Relaxed surfaces of Cs2Mn3S4 (Ibam)

Miller indices refer to the conventional cell with roughly a = 5.9 Å, b = 11.5 Å, c = 14.3 Å. A slab's termination, or an adsorbate's site, needn't be the most stable one. Unless it was free, the lattice is the bulk crystal's, which may come from another functional.

A (123) slab (16 Cs, 24 Mn and 32 S atoms), relaxed in r2SCAN+U:
72
Lattice="9.6585 0 0 -3.2307 16.3174 0 0 0 27.5568" pbc="T T F"
Mn -0.74 10.739 8.532
Mn -1.359 14.971 8.661
S 0.119 0.155 8.79
Mn 1.072 2.32 8.755
S 1.565 11.106 8.862
Cs 6.537 1.655 8.967
S 3.287 3.208 8.991
S 0.977 15.129 8.953
Cs 5.953 5.762 9.07
S 2.652 7.183 9.136
Cs 4.22 13.822 9.096
S -0.426 4.078 9.199
Cs 4.922 9.853 9.185
S -1.946 12.678 9.229
S -1.335 8.644 9.257
Mn 1.735 4.999 9.69
Mn 1.037 8.86 9.826
Mn 0.461 12.957 9.94
Mn 1.076 15.545 11.349
Mn 3.595 3.189 11.411
Mn 2.932 7.11 11.54
S 3.415 15.876 11.953
S 5.944 3.515 12.061
Cs -1.206 6.338 12.067
S 5.136 7.989 12.146
S 2.081 4.934 12.185
S 4.431 11.937 12.226
Cs -0.388 2.25 12.262
S 1.4 8.883 12.292
Cs -1.9 10.515 12.32
S 0.556 13.376 12.339
Cs -2.811 14.707 12.323
S 3.109 1.007 12.464
Mn 3.585 9.737 12.895
Mn 2.901 13.704 12.992
Mn 5.453 1.354 13.108
Mn 6.141 3.96 14.448
Mn 5.462 7.927 14.565
Mn 4.778 11.894 14.662
S 8.484 4.307 15.093
Cs 1.515 6.924 15.234
S 7.807 8.255 15.218
Cs 0.605 11.116 15.236
Cs 2.323 3.063 15.294
S 3.932 9.694 15.33
S 6.963 12.748 15.265
S 9.513 0.38 15.371
S 3.227 13.642 15.411
S 5.65 1.798 15.495
Cs -0.09 15.293 15.489
S 4.948 5.755 15.603
Mn 5.431 14.521 16.016
Mn 7.999 2.125 16.146
Mn 7.287 6.086 16.208
Mn 7.902 8.674 17.616
Mn -2.332 12.77 17.73
Mn 0.2 0.315 17.867
S 0.651 8.953 18.328
S 0.04 12.987 18.299
S 2.361 1.236 18.358
Cs 3.441 11.778 18.372
S 5.71 14.448 18.42
Cs 4.143 7.809 18.461
Cs 2.41 15.869 18.487
S 8.307 2.105 18.565
Cs 5.056 3.658 18.589
S 7.386 6.502 18.603
S 6.797 10.525 18.694
Mn 0.863 2.994 18.802
S 1.816 5.158 18.766
Mn 0.063 6.66 18.896
Mn -0.556 10.892 19.025

A (001) slab (8 Cs, 12 Mn and 16 S atoms), relaxed in r2SCAN+U:
36
Lattice="5.9762 0 0 0 11.5688 0 0 0 30.6487" pbc="T T F"
Cs 4.224 1.248 8.646
Cs 4.74 7.032 8.646
S 1.293 1.583 10.371
S 4.236 4.21 10.392
S 1.695 7.367 10.371
S 4.728 9.995 10.392
Mn 5.949 3.13 11.723
Mn 3.015 8.914 11.723
Mn 2.928 2.703 11.798
Mn 2.917 5.774 11.757
Mn 0.059 8.488 11.798
Mn 0.07 11.558 11.757
S 4.638 1.534 13.078
S 1.612 4.246 13.15
S 4.326 7.318 13.078
S 1.376 10.03 13.15
Cs 1.572 1.393 15.346
Cs 4.56 4.392 15.303
Cs 1.416 7.177 15.346
Cs 4.404 10.176 15.303
S 4.6 1.539 17.499
S 4.364 7.323 17.499
S 1.65 4.25 17.571
S 1.338 10.035 17.571
Mn 5.906 0.011 18.892
Mn 2.961 2.654 18.925
Mn 5.916 3.081 18.851
Mn 3.059 5.795 18.892
Mn 0.027 8.439 18.925
Mn 3.048 8.865 18.851
S 1.248 1.574 20.256
S 4.281 4.202 20.278
S 1.74 7.359 20.257
S 4.683 9.986 20.278
Cs 1.236 4.536 22.003
Cs 1.752 10.321 22.003

A (010) slab (8 Cs, 12 Mn and 16 S atoms), relaxed in r2SCAN+U with the first 16 atoms held:
36
Lattice="5.9762 0 0 0 14.2687 0 0 0 27.5369" pbc="T T F"
Cs 1.393 0 12.262
Cs 4.583 7.134 12.262
S 4.311 2.202 12.427
S 1.665 4.933 12.427
S 1.665 9.336 12.427
S 4.311 12.067 12.427
Mn 0 3.567 13.563
Mn 0 10.702 13.563
Mn 2.988 3.567 13.974
Mn 2.988 10.702 13.974
S 1.323 2.202 15.11
S 4.653 4.933 15.11
S 4.653 9.336 15.11
S 1.323 12.067 15.11
Cs 4.381 0 15.275
Cs 1.595 7.134 15.275
Cs 4.439 0 8.968
Cs 1.537 7.134 8.968
S 1.519 2.091 9.586
S 4.457 5.043 9.586
S 4.457 9.225 9.586
S 1.519 12.178 9.586
Mn 0 3.567 10.503
Mn 0 10.702 10.502
Mn 2.988 3.567 10.739
Mn 2.988 10.702 10.739
Mn 0 3.567 16.798
Mn 0 10.702 16.798
Mn 2.988 3.567 17.034
Mn 2.988 10.702 17.034
S 4.507 2.091 17.951
S 1.469 5.043 17.951
S 1.469 9.225 17.951
S 4.507 12.178 17.951
Cs 1.451 0 18.569
Cs 4.525 7.134 18.569

A (132) slab (16 Cs, 24 Mn and 32 S atoms), relaxed in r2SCAN+U:
72
Lattice="9.6585 0 0 -2.8165 17.3102 0 0 0 28.582" pbc="T T F"
S 2.318 8.358 8.319
Cs 2.834 12.064 8.642
S 4.958 5.294 8.731
Mn 3.02 6.402 9.385
Cs 5.623 8.906 9.362
S 3.828 15.382 9.387
Mn 6.034 14.643 9.623
S 6.25 12.293 9.688
S 7.555 2.326 9.875
Mn 5.465 3.474 10.039
Cs 8.244 5.934 10.084
Mn -1.263 11.748 10.346
S -2.364 16.528 10.391
Mn 4.93 17.237 10.375
Mn 1.497 8.623 10.483
Cs 1.207 2.631 10.984
S -0.751 9.49 11.006
S 0.506 13.033 11.234
Cs 1.097 16.546 11.305
S 1.807 6.37 11.504
S 3.018 10.015 11.827
Mn 7.055 2.213 12.248
S 4.678 2.953 12.246
Mn 0.825 10.856 12.345
Cs 3.765 13.619 12.508
S 5.666 7.108 12.782
Mn 3.31 7.801 12.836
Mn 6.761 16.49 12.765
S 4.422 17.2 12.836
S 8.214 4.078 13.334
Cs 6.23 10.685 13.318
Mn 5.869 4.764 13.395
Mn -0.374 13.381 13.484
S 7.079 14.304 13.879
S 1.474 0.619 14.01
Cs -0.635 7.532 14.032
Cs 2.019 4.302 14.548
S -0.09 11.215 14.57
S 1.147 14.841 14.701
Mn -1.058 15.763 15.096
Mn 5.174 7.07 15.185
S 2.828 7.756 15.246
Cs 4.813 1.149 15.262
Mn 7.733 4.033 15.744
S 3.804 11.945 15.744
S 5.377 4.726 15.798
Mn 1.465 12.654 15.815
Cs 4.462 15.525 16.072
Mn 0.559 0.978 16.235
S 6.365 8.881 16.334
Mn 3.987 9.621 16.332
S 8.025 1.819 16.753
S -0.422 5.464 17.076
Cs 7.129 12.598 17.275
S -1.938 16.111 17.346
S 2.136 2.344 17.573
Cs 0.177 9.203 17.596
Mn -0.112 3.211 18.097
Mn 2.647 0.086 18.234
Mn 3.296 11.907 18.205
S 0.932 12.617 18.189
Cs 2.8 5.899 18.496
Mn 5.578 8.36 18.54
S 3.488 9.508 18.705
S 1.976 16.852 18.894
Mn 2.193 14.501 18.958
Cs 5.42 2.928 19.217
Mn 8.023 5.432 19.195
S 4.398 13.762 19.193
S 6.086 6.54 19.849
Cs 5.392 17.08 19.936
S 8.726 3.476 20.261

A (011) slab (8 Cs, 12 Mn and 16 S atoms), relaxed in r2SCAN+U:
36
Lattice="5.9762 0 0 2.9881 9.1847 0 0 0 34.0326" pbc="T T F"
S 4.467 4.34 8.296
Cs 4.533 1.049 8.878
Mn 6.053 4.866 9.876
Mn 3.018 4.82 10.058
S 7.504 6.706 10.22
S 1.56 2.748 10.568
Cs 4.511 8.305 11.4
S 4.428 4.764 12.211
Mn 5.979 2.906 12.432
Mn 2.991 2.797 12.572
S 4.594 0.96 12.702
Cs 7.381 6.571 13.64
S 1.385 3.027 14.413
Mn 5.975 1.012 14.751
S 4.31 8.165 15.111
Cs 4.403 4.665 15.906
S 4.661 1.113 16.811
Mn 5.978 8.525 16.85
S 7.297 6.488 17.218
Mn 2.992 8.261 17.179
Cs 1.58 2.936 18.123
S 4.661 8.621 18.918
Mn 5.984 6.589 19.278
S 4.597 4.574 19.616
Cs 4.577 1.031 20.389
S 7.365 6.642 21.327
Mn 2.991 4.805 21.456
Mn 5.98 4.695 21.597
S 1.554 2.837 21.818
Cs 4.459 8.481 22.628
S 4.422 4.853 23.46
S 4.454 0.895 23.809
Mn 2.963 2.782 23.971
Mn 5.905 2.735 24.153
Cs 7.425 6.553 25.151
S 1.515 3.262 25.732

A (110) slab (8 Cs, 12 Mn and 16 S atoms), relaxed in r2SCAN+U:
36
Lattice="9.6585 0 0 -0.8812 9.6182 0 0 0 25.7954" pbc="T T F"
Cs 8.689 9.524 8.175
S 5.674 2.784 8.311
S 2.252 5.906 8.31
Mn 5.008 0.726 9.006
Mn 0.263 5.055 9.006
Cs 5.556 6.09 9.289
S 2.906 0.034 9.844
S -0.234 2.899 9.846
Mn 7.054 2.397 10.206
Mn 1.742 7.245 10.204
S 8.997 6.647 10.57
S 5.795 9.568 10.57
Cs 3.109 3.409 10.948
Mn 8.83 4.45 11.666
Mn 3.623 9.201 11.665
S 6.535 3.836 12.143
S 3.221 6.859 12.143
Cs 0.358 0.395 12.394
Cs 6.568 7.2 13.401
S 3.704 0.735 13.652
S 0.392 3.759 13.653
Mn 7.755 3.145 14.131
Mn 2.421 8.011 14.13
Cs 3.817 4.185 14.847
S 7.588 0.948 15.225
S 0.249 7.644 15.226
Mn 5.185 0.349 15.589
Mn -0.128 5.197 15.591
S 4.02 7.561 15.95
S 7.16 4.696 15.951
Cs 1.37 1.504 16.506
Mn 6.662 2.539 16.789
Mn 1.918 6.869 16.789
S 4.674 1.688 17.485
S 1.253 4.811 17.486
Cs 7.014 7.689 17.62

A (112) slab (12 Cs, 18 Mn and 24 S atoms), relaxed in r2SCAN+U:
54
Lattice="9.6585 0 0 4.5789 11.9896 0 0 0 29.1583" pbc="T T F"
Mn 6.43 8.722 8.57
S 5.891 6.405 8.655
Cs 12.213 7.332 8.692
S 8.819 8.721 8.92
S 4.7 10.198 9.04
Mn 8.021 6.547 9.51
Mn 1.035 0.308 9.592
Cs 11.116 11.551 9.632
S 3.25 1.086 10.091
S 9.206 1.913 10.474
Cs 5.785 3.539 10.749
Mn 1.7 2.632 11.233
S 2.563 4.928 11.273
Mn 8.951 8.61 11.353
S 8.403 6.247 11.82
S 11.264 8.791 12.029
Cs 5.007 7.57 12.078
Mn 3.59 0.431 12.421
Mn 10.763 6.431 12.506
S 7.706 10.034 12.866
Cs 13.849 11.307 12.991
S 5.936 0.578 13.141
S 2.065 1.925 13.611
Mn 2.903 4.2 13.579
Mn 10.043 10.212 13.598
Cs 8.4 3.277 13.843
S 5.117 4.872 14.345
S 11.055 5.712 14.813
Cs 7.772 7.306 15.315
S 4.449 8.659 15.547
Mn 6.13 0.371 15.56
Mn 3.611 6.383 15.579
S 10.237 10.006 16.017
Cs 6.903 11.266 16.167
S 8.467 0.55 16.292
Mn 5.41 4.152 16.652
Mn 12.583 10.152 16.737
S 4.909 1.793 17.128
Cs 1.507 3.014 17.079
S 7.769 4.336 17.338
Mn 7.222 1.974 17.805
S 3.951 5.655 17.884
Mn 4.814 7.952 17.924
Cs 10.388 7.044 18.409
S 6.967 8.67 18.683
S 12.923 9.497 19.066
Cs 9.636 11.022 19.526
Mn 8.151 4.037 19.648
Mn 5.479 10.275 19.566
S 1.815 0.385 20.118
S 7.354 1.862 20.238
Cs 3.959 3.252 20.466
S 10.282 4.178 20.503
Mn 9.743 1.861 20.587

A (112) slab (12 Cs, 18 Mn and 24 S atoms), relaxed in r2SCAN+U:
54
Lattice="9.6585 0 0 4.5789 11.9896 0 0 0 29.5568" pbc="T T F"
S 3.301 1.04 8.129
Cs 5.875 3.288 8.715
Mn 2.192 2.63 9.304
S 2.724 4.923 9.374
Mn 8.911 8.397 9.687
S 8.377 6.143 9.831
Cs 5.003 7.429 10.081
S 11.209 8.713 10.151
Mn 3.629 0.36 10.369
Mn 10.717 6.316 10.502
S 7.673 10.007 10.926
Cs 13.818 11.258 10.963
S 5.957 0.618 11.212
S 2.015 1.884 11.595
Mn 10.051 10.255 11.624
Mn 2.909 4.16 11.702
Cs 8.386 3.38 12.115
S 5.114 4.839 12.495
S 11.049 5.661 12.879
Cs 7.746 7.264 13.295
Mn 6.128 0.416 13.623
S 4.426 8.646 13.552
Mn 3.583 6.353 13.661
S 10.214 10.04 14.051
Cs 6.871 11.32 14.234
S 8.485 0.549 14.305
Mn 12.566 10.174 14.732
Mn 5.454 4.174 14.825
S 4.956 1.809 15.252
Cs 1.491 3.027 15.321
S 7.806 4.308 15.506
Mn 7.314 1.943 15.933
Mn 4.778 7.995 15.897
S 3.936 5.702 16.006
Cs 10.275 7.084 16.262
S 6.971 8.686 16.678
S 12.906 9.509 17.063
Cs 9.633 10.967 17.441
Mn 7.97 4.093 17.933
Mn 5.453 10.187 17.855
S 1.768 0.474 17.963
S 7.485 1.741 18.345
Cs 4.203 3.09 18.593
S 10.348 4.34 18.631
Mn 7.304 8.031 19.054
Mn 9.813 1.998 19.188
S 6.813 5.634 19.408
Cs 3.36 6.917 19.475
S 9.645 8.204 19.725
Mn 9.111 5.95 19.87
S 5.639 9.423 20.183
Mn 6.171 11.716 20.253
Cs 12.148 11.058 20.833
S 10.142 1.317 21.428

A (132) slab (16 Cs, 24 Mn and 32 S atoms), relaxed in r2SCAN+U:
72
Lattice="9.6585 0 0 -2.8165 17.3102 0 0 0 28.7271" pbc="T T F"
Cs 0.288 14.98 8.327
S 2.306 8.144 8.357
Cs 3.971 11.086 8.564
S 3.704 4.137 8.723
S 7.078 12.734 8.718
Mn 2.867 6.187 9.463
Mn 6.094 14.72 9.496
S 3.827 15.309 9.475
S 7.409 2.305 9.949
Mn 5.207 3.207 10.166
Cs 7.957 6.191 10.169
Mn -1.074 11.756 10.182
S -2.335 16.594 10.389
Mn 1.523 8.601 10.505
Mn 4.903 17.23 10.45
Cs 1.171 2.803 10.876
S -0.718 9.564 11.022
S 0.555 13.11 11.297
S 1.697 6.411 11.632
Cs 1.145 16.744 11.843
S 3.031 10.027 11.858
Mn 7.067 2.224 12.357
Mn 0.852 10.894 12.359
S 4.691 2.89 12.505
Cs 3.733 13.618 12.6
S 5.62 7.033 12.797
Mn 6.809 16.519 12.797
Mn 3.282 7.802 12.877
S 4.472 17.185 12.91
Cs 6.256 10.527 13.16
S 8.234 4.07 13.426
Mn 5.901 4.743 13.535
Mn -0.336 13.39 13.543
S 7.1 14.303 13.865
S 1.476 0.604 14.131
Cs -0.612 7.542 14.138
Cs 2.017 4.284 14.594
S -0.071 11.222 14.6
S 1.147 14.833 14.866
Mn 5.162 7.082 15.197
Mn -1.075 15.746 15.188
S 2.83 7.756 15.306
Cs 4.808 1.298 15.572
S 3.775 11.951 15.822
Mn 7.782 4.023 15.855
S 5.444 4.793 15.935
Mn 1.438 12.616 15.934
Cs 4.514 15.517 16.131
S 6.372 8.936 16.227
Mn 0.553 0.931 16.372
Mn 3.997 9.602 16.375
S 8.033 1.798 16.873
Cs 7.103 12.392 16.888
S -0.292 5.414 17.1
S -1.966 16.025 17.434
S 2.124 2.261 17.71
Cs 0.233 9.022 17.857
Mn -0.118 3.224 18.227
Mn 3.344 11.906 18.281
S 0.924 12.542 18.342
Mn 2.479 0.07 18.55
Cs 3.106 5.636 18.562
Mn 5.856 8.618 18.565
S 3.655 9.521 18.783
Mn 2.153 14.416 19.236
Mn 8.195 5.637 19.269
S 4.42 13.827 19.257
S 7.358 7.687 20.009
S 1.169 16.402 20.014
Cs 7.094 0.736 20.166
S 8.757 3.68 20.375
Cs -1.699 14.154 20.405

A (121) slab (12 Cs, 18 Mn and 24 S atoms), relaxed in r2SCAN+U:
54
Lattice="9.6585 0 0 -0.9677 12.7976 0 0 0 28.4029" pbc="T T F"
Cs 7.486 3.553 8.387
Cs 2.354 10.302 8.445
S 8.156 6.966 8.949
Mn 3.144 2.937 9.437
S 3.682 0.726 9.609
Mn 7.735 9.193 9.584
S 5.584 10.097 9.59
Mn 0.599 6.386 9.658
S 1.057 4.016 9.789
S 4.809 4.183 10.6
S 2.336 7.448 10.841
S -0.539 10.755 10.8
S 7.533 1.213 11.02
Mn 6.783 11.574 10.999
Mn 5.175 1.78 11.187
Mn 2.688 5.075 11.355
Cs 5.578 7.583 12.113
Cs 1.176 1.218 12.238
Cs 2.963 10.868 12.156
Cs 8.064 4.532 12.343
Mn 1.489 7.183 13.109
Mn 8.612 10.269 13.152
Mn 7.046 0.615 13.335
S 6.301 10.996 13.394
S 4.688 1.276 13.542
S 1.815 4.83 13.615
S 8.916 7.895 13.732
S 3.006 8.29 14.671
S 0.449 11.356 14.788
S 8.203 2.113 14.86
S 5.622 5.19 15.009
Mn 5.844 2.774 15.068
Mn 3.311 5.917 15.251
Mn 0.776 9.003 15.293
Cs 3.859 11.654 16.059
Cs 2.055 2.17 16.164
Cs 8.959 5.318 16.246
Cs 6.345 8.604 16.29
Mn -0.424 11.111 17.047
Mn 7.715 1.608 17.215
S 5.357 2.175 17.382
Mn 5.14 4.612 17.404
S 2.803 5.431 17.602
S -0.071 8.738 17.562
S 7.113 12.002 17.802
S 1.207 12.17 18.612
Mn 1.667 9.8 18.743
S 9.208 2.661 18.794
S 6.339 6.088 18.813
Mn 4.188 6.994 18.817
Mn 0.088 0.45 18.965
S 3.77 9.222 19.447
Cs -0.09 5.883 19.957
Cs 4.437 12.635 20.015

A (111) slab (20 Cs, 30 Mn and 40 S atoms), relaxed in r2SCAN+U:
90
Lattice="13.0212 0 0 -2.7428 15.2246 0 0 0 30.8218" pbc="T T F"
S 6.863 7.709 8.138
S 0.376 5.3 9.14
Mn 4.947 6.998 9.127
Mn 11.504 6.561 9.366
Cs 7.497 3.207 9.619
S 3.095 8.372 9.609
Cs 5.804 10.658 9.556
Mn 7.588 7.178 10.324
Mn 1.099 7.173 10.399
S 9.555 5.733 10.482
S -0.93 8.607 10.464
S 0.429 0.869 10.673
Cs 2.784 3.464 10.745
S 5.57 5.891 11.19
Cs 1.613 11.013 11.176
S 4.136 13.584 11.567
Mn 11.488 0.287 11.654
Mn 10.254 7.708 11.75
Mn 3.836 7.535 11.785
S 8.242 9.101 11.755
Mn 2.223 14.817 11.905
S 9.507 1.534 12.004
Cs 12.129 4.011 12.173
Cs 10.791 11.506 12.215
S 5.545 1.731 12.746
S 1.849 6.445 12.674
Mn 1.08 0.323 12.888
Mn 7.586 0.295 12.859
S 0.297 14.052 13.024
S 4.065 9.504 13.216
Cs 6.652 11.91 13.526
Cs 8.065 4.483 13.57
S 9.285 14.45 13.751
S 10.504 7.012 14.08
Mn 2.07 8.396 14.09
Mn 8.518 8.442 14.068
Mn 3.775 0.874 14.247
S 1.795 2.268 14.223
Mn 10.269 0.845 14.267
S 0.283 10.027 14.469
Cs 4.289 4.843 14.666
Cs 2.872 12.465 15.054
S 5.548 14.983 15.16
Mn 11.299 8.934 15.367
S 9.312 10.375 15.365
S 6.786 7.425 15.454
Mn 4.799 8.866 15.454
S 10.549 2.817 15.661
Cs 0.205 5.335 15.77
Cs -1.213 12.956 16.156
S 2.794 7.772 16.351
S 4.023 0.307 16.597
Mn 2.044 1.701 16.573
Mn 8.571 1.73 16.554
Mn 1.008 9.403 16.731
S 5.593 10.787 16.739
Mn 7.58 9.358 16.753
S 6.813 3.349 17.07
Cs 9.446 5.889 17.296
Cs 8.031 13.317 17.252
S -0.987 8.294 17.604
S 2.779 3.747 17.797
Mn 4.739 2.251 17.933
Mn 11.254 2.28 17.962
S 0.273 0.844 18.073
S 1.227 11.354 18.147
Cs 5.306 6.294 18.609
Cs 3.966 13.789 18.65
S 9.333 1.041 18.817
Mn 0.853 2.981 18.916
Mn -0.76 10.263 19.036
S 7.854 8.698 19.064
Mn 5.842 10.091 19.07
Mn 7.352 2.288 19.167
S 11.962 4.214 19.254
Cs 1.462 6.786 19.647
S 10.526 11.907 19.63
S 5.389 1.704 20.147
Cs 0.29 14.334 20.079
S 6.541 12.067 20.338
S 4.005 9.192 20.355
Mn 1.976 10.626 20.423
Mn 8.508 10.621 20.496
S -0.02 9.426 21.211
Cs 8.597 14.591 21.204
Cs 10.292 7.139 21.265
Mn 4.593 11.238 21.455
Mn -1.872 10.799 21.694
S 2.7 12.499 21.682
S 9.233 10.089 22.682
